Relaxed point defects in WTcIr2 (P4/mmm)

Each is one defect in a periodic cell, named by the atoms that it adds and removes. Nearby atoms may have rearranged, and its site needn't be the most stable one. Unless it was free, the lattice is the bulk crystal's, which may come from another functional.

One W vacancy (Ir24Tc12W11, net moment 3.3 μB), relaxed in r2SCAN:
47
Lattice="7.713 3.8565 3.8983 3.8565 -7.713 3.8983 7.713 -3.8565 -3.8983" pbc="T T T"
Ir 7.712 -5.792 -1.913
Ir 5.775 -3.856 -1.913
Ir 9.653 -3.856 -1.909
Ir 3.856 -1.928 -1.949
Ir 7.714 -1.922 -1.915
Tc 9.671 -9.671 0
W 11.573 -7.756 0
W 7.722 -7.711 -0.004
Tc 5.785 -5.785 0
Tc 9.647 -5.796 0.006
W 7.717 -3.847 -0.029
W 11.583 -3.82 -0.019
Tc 1.898 -1.898 0
Tc 5.781 -1.914 0.009
Tc 9.646 -1.913 0.008
Tc 13.523 -1.899 0.001
W 3.811 -0.006 -0.004
W 7.713 0 0
Ir 13.501 -7.711 1.947
Ir 11.57 -5.784 1.939
Ir 15.423 -5.783 1.942
Ir 1.928 -3.856 1.949
Ir 9.641 -3.856 1.949
Ir 13.496 -3.859 1.944
Ir 11.567 -1.931 1.944
Ir 9.646 -0.002 1.946
Ir 3.856 1.928 1.949
Ir 9.637 -7.711 1.952
Ir 7.716 -5.782 1.954
Ir 5.787 -3.854 1.954
Ir 3.859 -1.93 1.956
Ir 7.713 -1.929 1.959
Ir 5.781 -0.002 1.951
W 15.472 -7.707 3.902
Tc 5.76 -5.814 3.898
Tc 9.636 -5.8 3.89
Tc 13.502 -5.799 3.889
W 7.699 -3.893 3.917
W 11.565 -3.866 3.927
Tc 5.785 -1.928 3.898
Tc 9.636 -1.916 3.892
W 7.709 0.043 3.899
W 11.561 -0.002 3.902
Ir 11.568 -5.791 5.814
Ir 9.63 -3.857 5.808
Ir 13.508 -3.857 5.811
Ir 11.57 -1.921 5.812

One Tc vacancy (Ir24Tc11W12), relaxed in r2SCAN:
47
Lattice="7.713 3.8565 3.8983 3.8565 -7.713 3.8983 7.713 -3.8565 -3.8983" pbc="T T T"
Ir 9.64 -3.864 -1.917
Ir 7.704 -1.928 -1.918
Ir 11.579 -1.927 -1.916
Tc 9.689 -9.635 -0.002
W 11.597 -7.74 -0.001
Tc 5.781 -5.789 0.02
Tc 9.657 -5.792 -0.002
W 7.713 -3.856 0
W 11.571 -3.864 0.003
W 3.855 -3.849 -0.003
Tc 1.927 -1.882 -0.004
Tc 5.769 -1.921 0.002
Tc 9.645 -1.924 -0.02
Tc 13.517 -1.898 -0.01
Ir 9.641 -7.713 1.949
Ir 7.722 -5.785 1.918
Ir 13.497 -3.856 1.93
Ir 5.786 -3.849 1.917
Ir 3.856 -1.928 1.949
Ir 11.569 -1.928 1.949
Ir 15.42 -1.928 1.944
Ir 13.498 -0.004 1.946
Ir 13.497 -7.704 1.981
Ir 11.566 -5.785 1.956
Ir 15.43 -5.785 1.956
Ir 9.641 -3.853 1.953
Ir 7.719 -1.929 1.955
Ir 5.784 -0.003 1.96
Ir 9.642 0 1.968
W 3.882 -7.684 3.897
W 7.686 -7.686 3.899
W 11.564 -7.704 3.904
W 15.43 -7.704 3.903
Tc 9.594 -5.791 3.9
Tc 13.498 -5.785 3.898
W 7.687 -3.886 3.899
W 11.565 -3.865 3.894
W 15.432 -3.865 3.893
Tc 5.786 -1.974 3.902
Tc 9.622 -1.958 3.908
W 7.713 0 3.898
Ir 11.566 -5.785 5.841
Ir 15.43 -5.784 5.84
Ir 9.641 -3.856 5.847
Ir 13.498 -3.865 5.815
Ir 11.56 -1.929 5.814
Ir 9.642 0.003 5.836

One Ir vacancy (Ir23Tc12W12, net moment 2.6 μB), relaxed in r2SCAN:
47
Lattice="7.713 3.8565 3.8983 3.8565 -7.713 3.8983 7.713 -3.8565 -3.8983" pbc="T T T"
W 7.713 -3.826 -3.85
Ir 7.711 -5.775 -1.951
Ir 9.652 -3.871 -1.947
Ir 3.877 -1.927 -1.949
Ir 11.549 -1.929 -1.95
Tc 9.688 -9.647 0.048
W 11.572 -7.73 0.037
Tc 9.641 -5.785 0
Tc 13.499 -5.781 0.001
W 11.582 -3.863 -0.003
W 7.71 -3.839 -0.037
Tc 5.819 -1.926 -0.038
Tc 9.595 -1.923 -0.048
Tc 13.5 -1.933 -0.009
W 3.856 0 0
W 11.569 0 0
Ir 9.631 -7.699 1.947
Ir 5.785 -3.856 1.949
Ir 13.498 -3.856 1.949
Ir 3.874 -1.944 1.941
Ir 11.551 -1.93 1.918
Ir 5.785 0.002 1.949
Ir 9.637 0.002 1.946
Ir 13.486 -0.014 1.946
Ir 7.713 1.928 1.949
Ir 13.509 -7.699 1.952
Ir 7.696 -5.769 1.957
Ir 11.572 -5.795 1.951
Ir 15.444 -5.783 1.98
Ir 9.639 -3.853 1.952
Ir 7.716 -1.926 1.96
W 11.57 -7.744 3.85
Tc 5.75 -5.787 3.936
Tc 9.639 -5.777 3.903
Tc 13.495 -5.78 3.908
W 7.723 -3.854 3.897
W 11.565 -3.85 3.894
W 15.413 -3.85 3.901
Tc 9.641 -1.928 3.898
Tc 13.496 -1.932 3.897
W 7.717 -0.006 3.903
W 11.56 -0.003 3.899
Tc 9.643 1.921 3.894
Ir 13.497 -3.858 5.847
Ir 11.567 -1.93 5.837
Ir 9.643 -0.003 5.845
Ir 9.645 -3.859 5.851
